Relaxed structures: BaTiF6

In BaTiF6, a fraction x of the Ba atoms was replaced by Ca. Every composition used one cell of 24 atoms with 3 of these sites, and the atoms and the lattice relaxed.

BaTiF6 (Fm-3m), relaxed in r2SCAN (VASP):
{"group": "Fm-3m", "cell": {"a": 8.93}, "sites": [["Ba", "4a", 0, 0, 0], ["F", "24e", 0, 0, 0.2898], ["Ti", "4b", 0, 0, 0.5]]}

BaTiF6 (Fm-3m), relaxed in PBEsol (VASP):
{"group": "Fm-3m", "cell": {"a": 8.874}, "sites": [["Ba", "4a", 0, 0, 0], ["F", "24e", 0, 0, 0.2887], ["Ti", "4b", 0, 0, 0.5]]}

Ba2CaTi3F18 (Immm), relaxed in PBEsol (VASP):
{"group": "Immm", "cell": {"a": 6.071, "b": 8.651, "c": 18.496}, "sites": [["Ba", "4i", 0, 0, 0.3274], ["Ca", "2a", 0, 0, 0], ["F", "4g", 0, 0.2794, 0], ["F", "8l", 0, 0.2853, 0.3482], ["F", "8m", 0.215, 0.5, 0.2756], ["F", "8m", 0.2157, 0.5, 0.072], ["F", "8m", 0.2246, 0.5, 0.4184], ["Ti", "2d", 0, 0.5, 0], ["Ti", "4j", 0, 0.5, 0.3484]]}

BaCa2Ti3F18 (Immm), unstable to distortion according to a learned potential, relaxed in PBEsol (VASP):
{"group": "Immm", "cell": {"a": 5.917, "b": 8.487, "c": 18.039}, "sites": [["Ba", "2a", 0, 0, 0], ["Ca", "4i", 0, 0, 0.3372], ["F", "4g", 0, 0.2844, 0], ["F", "8l", 0, 0.2766, 0.324], ["F", "8m", 0.2214, 0.5, 0.3937], ["F", "8m", 0.2236, 0.5, 0.2468], ["F", "8m", 0.2269, 0.5, 0.0735], ["Ti", "2d", 0, 0.5, 0], ["Ti", "4j", 0, 0.5, 0.3205]]}

CaTiF6 (Fm-3m), relaxed in r2SCAN (VASP):
{"group": "Fm-3m", "cell": {"a": 8.257}, "sites": [["Ca", "4a", 0, 0, 0], ["F", "24e", 0, 0, 0.273], ["Ti", "4b", 0, 0, 0.5]]}

CaTiF6 (Fm-3m), relaxed in PBEsol (VASP):
{"group": "Fm-3m", "cell": {"a": 8.233}, "sites": [["Ca", "4a", 0, 0, 0], ["F", "24e", 0, 0, 0.2726], ["Ti", "4b", 0, 0, 0.5]]}
